Relaxed crystal structures

YMgSn (P4/nmm), relaxed in PBE:
{"group": "P4/nmm", "origin": 2, "cell": {"a": 4.405, "c": 7.964}, "sites": [["Y", "2c", 0.25, 0.25, 0.648], ["Mg", "2a", 0.75, 0.25, 0], ["Sn", "2c", 0.25, 0.25, 0.2553]]}

BaMnSn (P4/nmm), relaxed in r2SCAN:
{"group": "P4/nmm", "origin": 2, "cell": {"a": 4.825, "c": 8.05}, "sites": [["Ba", "2c", 0.25, 0.25, 0.6767], ["Mn", "2a", 0.75, 0.25, 0], ["Sn", "2c", 0.25, 0.25, 0.1948]]}

KMgSn (P4/nmm), relaxed in PBE:
{"group": "P4/nmm", "origin": 2, "cell": {"a": 4.866, "c": 8.613}, "sites": [["K", "2c", 0.25, 0.25, 0.6496], ["Mg", "2a", 0.75, 0.25, 0], ["Sn", "2c", 0.25, 0.25, 0.2015]]}

KMgSn (P4/nmm), relaxed in r2SCAN:
{"group": "P4/nmm", "origin": 2, "cell": {"a": 4.859, "c": 8.473}, "sites": [["K", "2c", 0.25, 0.25, 0.6491], ["Mg", "2a", 0.75, 0.25, 0], ["Sn", "2c", 0.25, 0.25, 0.1993]]}

BaRhSn (P4/nmm), relaxed in PBE:
{"group": "P4/nmm", "origin": 2, "cell": {"a": 4.623, "c": 8.288}, "sites": [["Ba", "2c", 0.25, 0.25, 0.6888], ["Rh", "2a", 0.75, 0.25, 0], ["Sn", "2c", 0.25, 0.25, 0.1665]]}

BaCuSn (P4/nmm), relaxed in PBE:
{"group": "P4/nmm", "origin": 2, "cell": {"a": 4.786, "c": 7.696}, "sites": [["Ba", "2c", 0.25, 0.25, 0.6865], ["Cu", "2a", 0.75, 0.25, 0], ["Sn", "2c", 0.25, 0.25, 0.1732]]}

BaPdSn (P4/nmm), relaxed in r2SCAN:
{"group": "P4/nmm", "origin": 2, "cell": {"a": 4.799, "c": 7.843}, "sites": [["Ba", "2c", 0.25, 0.25, 0.6849], ["Pd", "2a", 0.75, 0.25, 0], ["Sn", "2c", 0.25, 0.25, 0.1676]]}

Ba2MgRhSn2 (P4/nmm), relaxed in r2SCAN:
{"group": "P4/nmm", "origin": 2, "cell": {"a": 4.796, "c": 16.245}, "sites": [["Ba", "2c", 0.25, 0.25, 0.8518], ["Ba", "2c", 0.25, 0.25, 0.3261], ["Rh", "2a", 0.75, 0.25, 0], ["Mg", "2b", 0.75, 0.25, 0.5], ["Sn", "2c", 0.25, 0.25, 0.0772], ["Sn", "2c", 0.25, 0.25, 0.6096]]}

SrRhSn (P4/nmm), relaxed in r2SCAN:
{"group": "P4/nmm", "origin": 2, "cell": {"a": 4.549, "c": 7.502}, "sites": [["Sr", "2c", 0.25, 0.25, 0.686], ["Rh", "2a", 0.75, 0.25, 0], ["Sn", "2c", 0.25, 0.25, 0.189]]}

BaSrRh2Sn2 (P4/nmm), relaxed in r2SCAN:
{"group": "P4/nmm", "origin": 2, "cell": {"a": 4.58, "c": 15.817}, "sites": [["Ba", "2c", 0.25, 0.25, 0.8351], ["Sr", "2c", 0.25, 0.25, 0.3533], ["Rh", "2a", 0.75, 0.25, 0], ["Rh", "2b", 0.75, 0.25, 0.5], ["Sn", "2c", 0.25, 0.25, 0.0862], ["Sn", "2c", 0.25, 0.25, 0.5883]]}

SrIrSn (P4/nmm), relaxed in PBE:
{"group": "P4/nmm", "origin": 2, "cell": {"a": 4.538, "c": 7.587}, "sites": [["Sr", "2c", 0.25, 0.25, 0.6872], ["Ir", "2a", 0.75, 0.25, 0], ["Sn", "2c", 0.25, 0.25, 0.1958]]}

BaSrIr2Sn2 (P4/nmm), relaxed in r2SCAN:
{"group": "P4/nmm", "origin": 2, "cell": {"a": 4.526, "c": 16.011}, "sites": [["Ba", "2c", 0.25, 0.25, 0.8354], ["Sr", "2c", 0.25, 0.25, 0.3538], ["Ir", "2a", 0.75, 0.25, 0], ["Ir", "2b", 0.75, 0.25, 0.5], ["Sn", "2c", 0.25, 0.25, 0.0884], ["Sn", "2c", 0.25, 0.25, 0.5915]]}
